Relaxed surfaces of RhB (P63/mmc)

Miller indices refer to the conventional cell with roughly a = 3.4 Å, c = 4.1 Å. A slab's termination, or an adsorbate's site, needn't be the most stable one. Unless it was free, the lattice is the bulk crystal's, which may come from another functional.

A (10-11) slab (16 B and 16 Rh atoms), relaxed in r2SCAN:
32
Lattice="5.3237 0 0 -2.1219 6.3782 0 0 0 23.8556" pbc="T T F"
B 5.288 0.001 7.649
Rh 2.233 2.534 8.18
Rh 1.337 5.748 8.208
B 1.517 0.521 8.352
B 0.499 3.695 8.424
Rh -0.374 1.752 8.631
Rh -1.309 4.786 8.598
B 3.028 1.051 9.437
B 2.059 4.189 9.492
Rh 1.298 0.426 10.549
Rh 0.243 3.634 10.587
B 4.744 1.579 10.727
B 3.665 4.759 10.703
Rh 2.909 2.729 10.939
Rh 1.851 5.937 10.946
B 1.084 2.116 11.928
B 0.015 5.334 11.927
Rh 4.571 1.513 12.91
Rh 3.513 4.721 12.916
B 1.679 5.871 13.128
B 2.758 2.691 13.152
Rh 1.922 0.645 13.307
Rh 0.856 3.816 13.269
B 0.192 0.021 14.418
B -0.96 3.261 14.364
Rh 1.473 5.698 15.225
Rh 2.408 2.664 15.258
B 0.6 3.755 15.432
B 1.704 0.55 15.504
Rh -0.238 1.702 15.647
Rh -1.134 4.916 15.676
B 3.256 1.07 16.207

A (10-11) slab with CO added as an adsorbate (32 B, 1 C, 1 O and 32 Rh atoms), relaxed in r2SCAN with the first 34 atoms held:
66
Lattice="3.2018 6.3782 0 -7.4455 6.3782 0 0 0 23.8556" pbc="T T F"
B -2.157 6.38 6.399
B 3.167 6.38 6.399
Rh -5.213 8.912 6.93
Rh 0.111 8.912 6.93
Rh -3.986 5.748 6.958
Rh 1.337 5.748 6.958
B -5.929 6.9 7.102
B -0.605 6.9 7.102
B 0.499 3.695 7.174
B -1.623 10.073 7.174
Rh -1.309 4.786 7.348
Rh -3.431 11.164 7.348
Rh -0.374 1.752 7.381
Rh -2.496 8.13 7.381
B -3.264 4.189 8.242
B 2.059 4.189 8.242
B -4.417 7.429 8.187
B 0.906 7.429 8.187
Rh 0.243 3.634 9.337
Rh -6.147 6.804 9.299
Rh -0.823 6.804 9.299
Rh -1.879 10.012 9.337
B -0.58 1.579 9.477
B -1.659 4.759 9.453
B -2.702 7.957 9.477
B -3.781 11.137 9.453
Rh -2.414 2.729 9.689
Rh -3.472 5.937 9.696
Rh 1.851 5.937 9.696
Rh -4.536 9.107 9.689
B -5.309 5.334 10.677
B 0.015 5.334 10.677
B -6.361 8.494 10.678
B -1.037 8.494 10.678
Rh -0.755 1.502 11.646
Rh -1.808 4.725 11.724
Rh -2.882 7.897 11.656
Rh -3.941 11.094 11.664
B -2.591 2.673 11.889
B -3.669 5.875 11.873
B 1.672 5.865 11.878
B -4.705 9.069 11.896
Rh 0.839 3.814 12.034
Rh -1.273 10.194 12.018
Rh -5.528 7.02 12.063
Rh -0.21 7.015 12.068
B -1.001 3.191 13.05
B -1.986 6.436 13.116
B -3.089 9.646 13.115
B -7.267 6.386 13.172
Rh -2.932 2.642 14.006
Rh -3.846 5.704 13.98
Rh 1.481 5.708 13.981
Rh -5.042 9.034 14.009
B 0.619 3.745 14.196
B -1.519 10.131 14.193
B -5.751 6.926 14.261
B -0.425 6.945 14.281
Rh -0.244 1.703 14.374
Rh -2.375 8.084 14.387
Rh -3.252 11.291 14.434
Rh -1.118 4.908 14.489
B -4.199 7.447 14.966
B 1.146 7.457 14.977
C -1.175 4.901 16.367
O -1.236 4.883 17.506

A (10-11) slab with CO added as an adsorbate (32 B, 1 C, 1 O and 32 Rh atoms), relaxed in r2SCAN with the first 34 atoms held:
66
Lattice="3.2018 6.3782 0 -7.4455 6.3782 0 0 0 23.8556" pbc="T T F"
B -2.157 6.38 6.399
B 3.167 6.38 6.399
Rh -5.213 8.912 6.93
Rh 0.111 8.912 6.93
Rh -3.986 5.748 6.958
Rh 1.337 5.748 6.958
B -5.929 6.9 7.102
B -0.605 6.9 7.102
B 0.499 3.695 7.174
B -1.623 10.073 7.174
Rh -1.309 4.786 7.348
Rh -3.431 11.164 7.348
Rh -0.374 1.752 7.381
Rh -2.496 8.13 7.381
B -3.264 4.189 8.242
B 2.059 4.189 8.242
B -4.417 7.429 8.187
B 0.906 7.429 8.187
Rh 0.243 3.634 9.337
Rh -6.147 6.804 9.299
Rh -0.823 6.804 9.299
Rh -1.879 10.012 9.337
B -0.58 1.579 9.477
B -1.659 4.759 9.453
B -2.702 7.957 9.477
B -3.781 11.137 9.453
Rh -2.414 2.729 9.689
Rh -3.472 5.937 9.696
Rh 1.851 5.937 9.696
Rh -4.536 9.107 9.689
B -5.309 5.334 10.677
B 0.015 5.334 10.677
B -6.361 8.494 10.678
B -1.037 8.494 10.678
Rh -0.764 1.51 11.663
Rh -1.819 4.725 11.666
Rh -2.884 7.885 11.663
Rh -3.946 11.093 11.666
B -2.574 2.702 11.881
B -3.657 5.866 11.875
B 1.658 5.868 11.875
B -4.708 9.054 11.886
Rh 0.841 3.813 12.019
Rh -1.256 10.192 12.033
Rh -5.532 7.009 12.064
Rh -0.209 7.053 12.081
B -0.962 3.222 13.077
B -7.297 6.394 13.148
B -3.134 9.628 13.091
B -1.969 6.41 13.156
Rh -3.858 5.705 14.02
Rh 1.413 5.695 13.985
Rh -5.05 9.017 14.003
B -1.635 10.129 14.14
Rh -2.912 2.703 14.153
B 0.632 3.733 14.201
B -5.763 6.916 14.265
B -0.451 6.942 14.266
Rh -0.254 1.683 14.401
Rh -2.377 8.081 14.407
Rh -3.305 11.307 14.432
Rh -1.167 4.867 14.459
B 1.11 7.424 14.985
B -4.21 7.452 14.987
C -2.611 4.145 15.641
O -2.882 4.231 16.774

A (10-11) slab with CO added as an adsorbate (32 B, 1 C, 1 O and 32 Rh atoms), relaxed in r2SCAN with the first 34 atoms held:
66
Lattice="3.2018 6.3782 0 -7.4455 6.3782 0 0 0 23.8556" pbc="T T F"
B -2.157 6.38 6.399
B 3.167 6.38 6.399
Rh -5.213 8.912 6.93
Rh 0.111 8.912 6.93
Rh -3.986 5.748 6.958
Rh 1.337 5.748 6.958
B -5.929 6.9 7.102
B -0.605 6.9 7.102
B 0.499 3.695 7.174
B -1.623 10.073 7.174
Rh -1.309 4.786 7.348
Rh -3.431 11.164 7.348
Rh -0.374 1.752 7.381
Rh -2.496 8.13 7.381
B -3.264 4.189 8.242
B 2.059 4.189 8.242
B -4.417 7.429 8.187
B 0.906 7.429 8.187
Rh 0.243 3.634 9.337
Rh -6.147 6.804 9.299
Rh -0.823 6.804 9.299
Rh -1.879 10.012 9.337
B -0.58 1.579 9.477
B -1.659 4.759 9.453
B -2.702 7.957 9.477
B -3.781 11.137 9.453
Rh -2.414 2.729 9.689
Rh -3.472 5.937 9.696
Rh 1.851 5.937 9.696
Rh -4.536 9.107 9.689
B -5.309 5.334 10.677
B 0.015 5.334 10.677
B -6.361 8.494 10.678
B -1.037 8.494 10.678
Rh -0.757 1.511 11.67
Rh -1.806 4.719 11.67
Rh -2.871 7.893 11.664
Rh -3.932 11.104 11.667
B -2.574 2.691 11.902
B -3.64 5.875 11.883
B 1.666 5.864 11.88
B -4.677 9.071 11.908
Rh -4.465 3.827 12.017
Rh 0.866 3.805 12.018
Rh -0.203 7.024 12.047
Rh -5.522 7.029 12.058
B -0.961 3.261 13.12
B -3.071 9.64 13.111
B -7.273 6.402 13.163
B -1.903 6.403 13.181
Rh -2.924 2.635 13.992
Rh -3.831 5.699 13.982
Rh 1.449 5.719 13.971
Rh -5.027 9.054 14.015
B 0.611 3.772 14.178
B -5.745 6.942 14.242
B -1.497 10.124 14.176
B -0.366 6.944 14.274
Rh -0.208 1.715 14.399
Rh -1.127 4.917 14.43
Rh -2.344 8.083 14.399
Rh -3.244 11.307 14.413
B -4.179 7.45 14.935
B 1.102 7.44 15.209
C 1.389 7.526 16.657
O 1.642 7.6 17.772
